Relaxed structures: BaTiO3/Ba0.5Pb0.5TiO3 on Ba0.5Pb0.5Sn0.25Ti0.75O3(001)

Each layer is strained to the substrate's lattice, and an alloy is one ordered cell. In a superlattice, the layers' middles were held while the interfaces relaxed.

Bulk Ba0.5Pb0.5TiO3, strained in its (001) plane, started from a⁻a⁻c⁻ tilts (Ba0.5Pb0.5TiO3), relaxed in r2SCAN:
{"group": "P2/c", "cell": {"a": 5.655, "b": 5.655, "c": 7.879, "beta": 90.0}, "sites": [["Ba", "2e", 0, 0.5, 0.75], ["O", "2e", 0, 0.0001, 0.75], ["O", "2f", 0.5, 0.4998, 0.75], ["O", "4g", 0.2514, 0.2486, 0.0001], ["O", "4g", 0.2516, 0.2485, 0.5], ["Pb", "2f", 0.5, 0, 0.75], ["Ti", "2a", 0, 0, 0], ["Ti", "2b", 0.5, 0.5, 0]]}

A superlattice of the two layers (18 Ba, 72 O, 6 Pb and 24 Ti atoms), relaxed in r2SCAN:
120
Lattice="5.655 0 0 0 5.655 0 0 0 47.6064" pbc="T T T"
Ti 0.002 0 0.002
O 1.412 1.416 0.004
O 4.246 1.417 0.004
Ti 2.83 2.828 0.002
O 1.412 4.239 0.004
O 4.245 4.238 0.004
O 0 0 1.971
Ba 2.828 0 1.964
Pb 0.002 2.828 1.99
O 2.827 2.828 1.971
Ti 0 0 3.94
O 1.405 1.423 3.941
O 4.251 1.423 3.941
Ti 2.828 2.828 3.94
O 1.405 4.232 3.941
O 4.251 4.232 3.941
O 0 0 5.909
Ba 2.828 0 5.909
Pb 0 2.827 5.913
O 2.828 2.827 5.909
Ti 0 0 7.879
O 1.405 1.422 7.879
O 4.25 1.422 7.879
Ti 2.828 2.828 7.879
O 1.405 4.233 7.879
O 4.25 4.233 7.879
O 0 0 9.849
Ba 2.828 0 9.849
Pb 0 2.828 9.849
O 2.827 2.828 9.849
Ti 0 0 11.818
O 1.405 1.422 11.818
O 4.25 1.422 11.818
Ti 2.828 2.828 11.818
O 1.405 4.233 11.819
O 4.25 4.233 11.818
O 0 0 13.788
Ba 2.827 0 13.788
Pb 0 2.827 13.788
O 2.828 2.827 13.788
Ti 0 0 15.761
O 1.406 1.422 15.761
O 4.249 1.422 15.761
Ti 2.828 2.828 15.761
O 1.406 4.233 15.761
O 4.249 4.233 15.761
O 0 0 17.733
Ba 2.827 0 17.733
Pb 0 2.828 17.728
O 2.827 2.828 17.733
Ti 0 0 19.707
O 1.404 1.423 19.705
O 4.25 1.423 19.705
Ti 2.827 2.828 19.707
O 1.404 4.232 19.705
O 4.25 4.232 19.705
O 0 0 21.676
Ba 2.827 0 21.685
Pb 0 2.827 21.656
O 2.827 2.827 21.676
Ti 0 0 23.65
O 1.411 1.417 23.646
O 4.244 1.417 23.646
Ti 2.827 2.828 23.65
O 1.411 4.238 23.646
O 4.244 4.238 23.646
O 0 0 25.648
Ba 0 2.827 25.638
O 2.828 2.827 25.648
Ba 2.828 0 25.652
Ti 0 0 27.647
O 1.414 1.413 27.646
O 4.241 1.413 27.646
Ti 2.828 2.828 27.647
O 1.414 4.242 27.646
O 4.241 4.242 27.646
O 0 0 29.644
Ba 2.828 0 29.645
Ba 0 2.828 29.643
O 2.828 2.828 29.644
Ti 0 0 31.644
O 1.414 1.414 31.644
O 4.241 1.414 31.644
Ti 2.828 2.828 31.644
O 1.414 4.241 31.644
O 4.241 4.241 31.644
O 0 0 33.639
Ba 2.828 0 33.639
Ba 0 2.827 33.639
O 2.827 2.827 33.639
Ti 0 0 35.634
O 1.414 1.414 35.634
O 4.241 1.414 35.634
Ti 2.828 2.828 35.634
O 1.414 4.241 35.634
O 4.241 4.241 35.634
O 0 0 37.63
Ba 2.827 0 37.63
Ba 0 2.828 37.63
O 2.828 2.828 37.63
Ti 0 0 39.626
O 1.414 1.414 39.626
O 4.241 1.414 39.626
Ti 2.828 2.828 39.626
O 1.414 4.241 39.626
O 4.241 4.241 39.626
O 0 0 41.621
Ba 2.828 0 41.621
Ba 0 2.827 41.622
O 2.828 2.827 41.621
Ti 0 0 43.617
O 1.415 1.413 43.618
O 4.241 1.413 43.618
Ti 2.828 2.828 43.617
O 1.415 4.242 43.618
O 4.241 4.242 43.618
O 0 0 45.611
Ba 2.828 0 45.607
Ba 0.001 2.828 45.621
O 2.828 2.828 45.611
